Relaxed structures from a DFT study of HF adsorbed on hydroxylated MgO(111), with 13.1 bridging OH per nm²

They can include metastable forms and reference structures, such as a clean host or a free molecule. Learned potentials proposed many of the starting structures, and made any amorphous part.

A slab (FH25Mg36O48), relaxed in r2SCAN+rVV10 with the first 36 atoms held:
110
Lattice="10.2758 0 0 -5.1379 8.8991 0 0 0 26" pbc="T T F"
H 0.854 1.482 5
H 5.992 1.482 5
H 3.423 2.966 5
H 8.561 2.966 5
H 0.854 4.449 5
H 5.992 4.449 5
H -1.714 5.932 5
H 3.423 5.932 5
H 0.854 7.415 5
H 5.992 7.415 5
H -1.714 8.898 5
H 3.424 8.898 5
O 0.855 1.48 5.954
O 5.993 1.48 5.954
O 3.424 2.963 5.954
O 8.562 2.963 5.954
O 0.855 4.446 5.954
O 5.993 4.446 5.954
O -1.714 5.929 5.954
O 3.424 5.929 5.954
O 0.855 7.412 5.954
O 5.993 7.412 5.954
O -1.714 8.896 5.954
O 3.424 8.896 5.954
Mg 2.567 1.48 7.016
Mg 7.705 1.48 7.016
Mg -0.002 2.963 7.016
Mg 5.136 2.963 7.016
Mg 2.567 4.446 7.016
Mg 7.705 4.446 7.016
Mg -0.002 5.93 7.016
Mg 5.136 5.93 7.016
Mg -2.57 7.413 7.016
Mg 2.567 7.413 7.016
Mg -0.002 8.896 7.016
Mg 5.136 8.896 7.016
O 4.28 1.48 8.236
O 9.418 1.482 8.233
O 1.712 2.965 8.238
O 6.849 2.963 8.234
O -0.858 4.447 8.236
O 4.278 4.446 8.236
O 1.71 5.928 8.236
O 6.848 5.93 8.235
O -0.859 7.414 8.234
O 4.279 7.412 8.232
O -3.426 8.897 8.233
O 1.711 8.895 8.235
Mg 8.562 0.003 9.442
Mg 3.422 2.959 9.449
Mg 0.851 4.443 9.448
Mg 6 4.444 9.443
Mg 3.421 5.927 9.435
Mg -4.279 7.417 9.442
Mg 0.849 7.419 9.443
Mg 0.854 1.481 9.453
Mg 5.994 1.481 9.452
Mg 8.563 2.963 9.454
Mg -1.716 5.931 9.451
Mg -1.716 8.898 9.454
O 5.136 8.897 10.642
O 2.567 1.484 10.665
O 7.708 1.477 10.661
O 0.001 2.965 10.665
O 5.141 2.965 10.655
O 7.705 4.448 10.66
O 2.57 4.453 10.68
O -0.004 5.935 10.655
O 5.124 5.929 10.656
O -2.575 7.414 10.661
O 2.572 7.403 10.655
O -0.001 8.898 10.66
Mg 4.314 4.444 11.843
Mg 1.69 5.96 11.841
Mg 4.281 7.417 11.828
Mg 6.851 0.007 11.89
Mg 4.278 1.487 11.883
Mg 9.415 1.467 11.895
Mg 1.706 2.955 11.896
Mg 6.859 2.968 11.894
Mg -0.852 4.449 11.883
Mg -3.421 5.937 11.89
Mg -0.861 7.425 11.894
Mg -3.438 8.887 11.895
O 3.417 0.013 12.943
O 0.853 1.479 12.946
O 5.987 1.492 12.94
O -1.697 2.967 12.944
O 5.995 4.455 12.932
O -1.702 5.932 12.94
O 0.859 7.419 12.932
O 5.961 7.399 12.928
O 3.426 8.863 12.928
O 3.426 3.01 12.951
O 0.895 4.473 12.952
O 3.395 5.879 13.102
H 2.957 5.14 13.546
H 0.815 1.411 13.897
H 6.038 1.444 13.892
H 3.506 2.84 13.887
H 8.528 2.921 13.895
H 0.697 4.456 13.887
H 5.916 4.531 13.881
H -1.773 5.953 13.892
H 0.961 7.39 13.88
H 5.764 7.391 13.866
H 3.517 8.688 13.866
H -1.739 8.846 13.895
H 3.796 6.568 14.235
F 4.088 7.071 15.08

A slab (FH25Mg36O48), relaxed in r2SCAN+rVV10 with the first 36 atoms held:
110
Lattice="10.2758 0 0 -5.1379 8.8991 0 0 0 26" pbc="T T F"
H 0.854 1.482 5
H 5.992 1.482 5
H 3.423 2.966 5
H 8.561 2.966 5
H 0.854 4.449 5
H 5.992 4.449 5
H -1.714 5.932 5
H 3.423 5.932 5
H 0.854 7.415 5
H 5.992 7.415 5
H -1.714 8.898 5
H 3.424 8.898 5
O 0.855 1.48 5.954
O 5.993 1.48 5.954
O 3.424 2.963 5.954
O 8.562 2.963 5.954
O 0.855 4.446 5.954
O 5.993 4.446 5.954
O -1.714 5.929 5.954
O 3.424 5.929 5.954
O 0.855 7.412 5.954
O 5.993 7.412 5.954
O -1.714 8.896 5.954
O 3.424 8.896 5.954
Mg 2.567 1.48 7.016
Mg 7.705 1.48 7.016
Mg -0.002 2.963 7.016
Mg 5.136 2.963 7.016
Mg 2.567 4.446 7.016
Mg 7.705 4.446 7.016
Mg -0.002 5.93 7.016
Mg 5.136 5.93 7.016
Mg -2.57 7.413 7.016
Mg 2.567 7.413 7.016
Mg -0.002 8.896 7.016
Mg 5.136 8.896 7.016
O 4.28 1.48 8.236
O 9.418 1.48 8.236
O 1.71 2.962 8.235
O 6.849 2.962 8.234
O -0.859 4.446 8.236
O 4.279 4.445 8.232
O 1.709 5.93 8.234
O 6.85 5.929 8.232
O -0.857 7.413 8.236
O 4.279 7.413 8.233
O -3.427 8.897 8.235
O 1.71 8.896 8.236
Mg 5.991 1.475 9.447
Mg -1.711 2.961 9.447
Mg 3.419 2.959 9.444
Mg 5.992 4.445 9.434
Mg -1.71 5.931 9.444
Mg 3.419 5.932 9.441
Mg 5.992 7.417 9.441
Mg 0.855 1.479 9.454
Mg 0.854 4.446 9.453
Mg 0.854 7.412 9.454
Mg -1.715 8.896 9.453
Mg 3.423 8.896 9.451
O 5.139 5.922 10.646
O 2.568 1.481 10.666
O 7.705 1.479 10.659
O -0.003 2.963 10.665
O 5.139 2.967 10.659
O 2.565 4.447 10.652
O 7.699 4.445 10.66
O -0.005 5.929 10.665
O -2.572 7.414 10.653
O 2.567 7.411 10.66
O -0.002 8.897 10.665
O 5.137 8.894 10.66
Mg 4.267 4.449 11.834
Mg -3.425 5.941 11.836
Mg 6.846 -0.001 11.89
Mg 4.275 1.477 11.89
Mg 9.415 1.482 11.89
Mg 1.715 2.962 11.891
Mg 6.85 2.959 11.853
Mg -0.854 4.448 11.889
Mg 1.721 5.931 11.895
Mg -0.861 7.407 11.891
Mg 4.279 7.412 11.875
Mg -3.435 8.885 11.896
O 0.853 1.48 12.945
O 5.993 1.509 12.935
O 3.449 2.983 12.934
O 8.534 2.976 12.935
O 0.857 4.446 12.943
F 5.986 4.455 12.907
O -1.745 5.916 12.934
O 3.451 5.914 12.933
O 0.853 7.413 12.945
O 5.99 7.378 12.936
O -1.717 8.892 12.944
O 3.422 8.896 12.941
H 0.855 1.447 13.899
H 6.001 1.512 13.889
H 8.528 2.97 13.889
H 3.46 3.06 13.886
H 0.881 4.462 13.897
H -1.815 5.944 13.886
H 3.57 5.897 13.883
H 5.935 7.256 13.884
H 0.88 7.395 13.898
H 3.461 8.829 13.892
H -1.743 8.88 13.897
H 5.596 5.092 14.421
O 5.32 5.547 15.244
H 5.648 4.998 15.958

A slab (FH25Mg36O48), relaxed in r2SCAN+rVV10 with the first 36 atoms held:
110
Lattice="10.2758 0 0 -5.1379 8.8991 0 0 0 26" pbc="T T F"
H 0.854 1.482 5
H 5.992 1.482 5
H 3.423 2.966 5
H 8.561 2.966 5
H 0.854 4.449 5
H 5.992 4.449 5
H -1.714 5.932 5
H 3.423 5.932 5
H 0.854 7.415 5
H 5.992 7.415 5
H -1.714 8.898 5
H 3.424 8.898 5
O 0.855 1.48 5.954
O 5.993 1.48 5.954
O 3.424 2.963 5.954
O 8.562 2.963 5.954
O 0.855 4.446 5.954
O 5.993 4.446 5.954
O -1.714 5.929 5.954
O 3.424 5.929 5.954
O 0.855 7.412 5.954
O 5.993 7.412 5.954
O -1.714 8.896 5.954
O 3.424 8.896 5.954
Mg 2.567 1.48 7.016
Mg 7.705 1.48 7.016
Mg -0.002 2.963 7.016
Mg 5.136 2.963 7.016
Mg 2.567 4.446 7.016
Mg 7.705 4.446 7.016
Mg -0.002 5.93 7.016
Mg 5.136 5.93 7.016
Mg -2.57 7.413 7.016
Mg 2.567 7.413 7.016
Mg -0.002 8.896 7.016
Mg 5.136 8.896 7.016
O 4.28 1.48 8.233
O 9.419 1.48 8.235
O 1.711 2.963 8.236
O 6.849 2.965 8.234
O -0.858 4.447 8.236
O 4.28 4.447 8.236
O 1.711 5.929 8.234
O 6.848 5.929 8.236
O -0.859 7.412 8.232
O 4.28 7.413 8.236
O -3.428 8.896 8.235
O 1.712 8.896 8.232
Mg 3.42 0 9.441
Mg 5.992 1.485 9.441
Mg 0.854 4.442 9.447
Mg -1.718 5.926 9.444
Mg 3.428 5.928 9.447
Mg 0.855 7.412 9.434
Mg 3.429 8.898 9.444
Mg 0.855 1.48 9.454
Mg 3.423 2.964 9.451
Mg 8.561 2.964 9.452
Mg 5.993 4.447 9.454
Mg 5.992 7.413 9.453
O 0.002 8.89 10.646
O 2.568 1.479 10.66
O 7.705 1.482 10.652
O -0.002 2.965 10.666
O 5.137 2.962 10.66
O 2.567 4.447 10.659
O 7.706 4.448 10.665
O 0.002 5.935 10.659
O 5.135 5.931 10.666
O -2.571 7.414 10.653
O 2.562 7.412 10.659
O 5.134 8.896 10.666
Mg 6.852 0.009 11.835
Mg -0.87 7.416 11.836
Mg 4.28 1.481 11.876
Mg 9.416 1.475 11.891
Mg 1.709 2.966 11.891
Mg 6.842 2.955 11.894
Mg -0.862 4.444 11.889
Mg 4.278 4.45 11.89
Mg -3.422 5.929 11.891
Mg 1.713 5.926 11.853
Mg 4.284 7.415 11.89
Mg -3.415 8.898 11.896
O 5.992 1.448 12.934
O 0.854 1.481 12.946
O 3.423 2.965 12.941
O 8.56 2.961 12.943
O 5.992 4.447 12.945
O 0.855 4.477 12.935
O -1.688 5.949 12.934
O 3.397 5.944 12.936
O -4.28 7.413 12.944
F 0.85 7.422 12.906
O -1.685 8.882 12.936
O 3.393 8.884 12.935
H 8.454 0.011 13.886
H 5.948 1.343 13.884
H 0.883 1.459 13.899
H 3.461 2.899 13.892
H 8.535 2.947 13.897
H 5.994 4.415 13.899
H 0.864 4.478 13.889
H 3.39 5.94 13.89
H -1.677 6.019 13.886
H -4.255 7.43 13.897
H -1.558 8.866 13.884
H 0.483 8.073 14.425
O 0.224 8.538 15.249
H 0.524 7.973 15.964

A slab (FH25Mg36O48), relaxed in r2SCAN+rVV10 with the first 36 atoms held:
110
Lattice="10.2758 0 0 -5.1379 8.8991 0 0 0 26" pbc="T T F"
H 0.854 1.482 5
H 5.992 1.482 5
H 3.423 2.966 5
H 8.561 2.966 5
H 0.854 4.449 5
H 5.992 4.449 5
H -1.714 5.932 5
H 3.423 5.932 5
H 0.854 7.415 5
H 5.992 7.415 5
H -1.714 8.898 5
H 3.424 8.898 5
O 0.855 1.48 5.954
O 5.993 1.48 5.954
O 3.424 2.963 5.954
O 8.562 2.963 5.954
O 0.855 4.446 5.954
O 5.993 4.446 5.954
O -1.714 5.929 5.954
O 3.424 5.929 5.954
O 0.855 7.412 5.954
O 5.993 7.412 5.954
O -1.714 8.896 5.954
O 3.424 8.896 5.954
Mg 2.567 1.48 7.016
Mg 7.705 1.48 7.016
Mg -0.002 2.963 7.016
Mg 5.136 2.963 7.016
Mg 2.567 4.446 7.016
Mg 7.705 4.446 7.016
Mg -0.002 5.93 7.016
Mg 5.136 5.93 7.016
Mg -2.57 7.413 7.016
Mg 2.567 7.413 7.016
Mg -0.002 8.896 7.016
Mg 5.136 8.896 7.016
O 4.279 1.48 8.235
O 9.419 1.479 8.234
O 1.71 2.963 8.236
O 6.849 2.963 8.231
O -0.858 4.447 8.235
O 4.279 4.447 8.234
O 1.71 5.93 8.236
O 6.848 5.931 8.234
O -0.858 7.413 8.236
O 4.28 7.412 8.237
O -3.427 8.896 8.236
O 1.71 8.894 8.233
Mg 5.991 1.474 9.44
Mg -1.709 2.962 9.44
Mg 3.42 2.961 9.445
Mg 5.991 4.448 9.434
Mg -1.71 5.931 9.446
Mg 3.42 5.933 9.447
Mg 5.991 7.417 9.447
Mg 0.854 1.48 9.455
Mg 0.854 4.447 9.453
Mg 0.855 7.413 9.454
Mg -1.715 8.896 9.453
Mg 3.423 8.896 9.451
O 7.706 1.478 10.644
O 5.137 -0.001 10.662
O 2.568 1.481 10.665
O -0.005 2.963 10.664
O 5.138 2.97 10.651
O 2.567 4.445 10.659
O 7.698 4.448 10.651
O -0.004 5.929 10.665
O 5.139 5.925 10.662
O -2.57 7.412 10.659
O 2.568 7.412 10.665
O 5.136 8.895 10.665
Mg 6.856 2.949 11.82
Mg 4.274 4.445 11.85
Mg 6.843 0.006 11.892
Mg 4.284 1.477 11.885
Mg 9.412 1.489 11.892
Mg 1.717 2.962 11.893
Mg -0.858 4.441 11.887
Mg -3.424 5.934 11.85
Mg 1.714 5.93 11.892
Mg -0.86 7.407 11.892
Mg 4.276 7.419 11.889
Mg -3.43 8.893 11.892
O 8.559 0 12.944
O 0.854 1.48 12.946
O 5.996 1.514 12.933
O 3.451 2.978 12.938
O 8.528 2.976 12.934
O 0.856 4.446 12.943
F 5.996 4.438 12.906
O -1.742 5.913 12.937
O 3.449 5.913 12.936
O 0.854 7.413 12.945
O 5.994 7.382 12.936
O -1.715 8.894 12.943
H 3.457 0.018 13.896
H 8.526 0.057 13.896
H 0.825 1.501 13.899
H 6.053 1.641 13.88
H 3.51 2.968 13.89
H 8.382 2.984 13.88
H 0.822 4.427 13.896
H -1.761 5.864 13.89
H 3.443 5.898 13.889
H 0.851 7.449 13.899
H 6.008 7.38 13.889
H 6.321 3.827 14.445
O 6.584 3.346 15.259
H 6.266 3.884 15.986
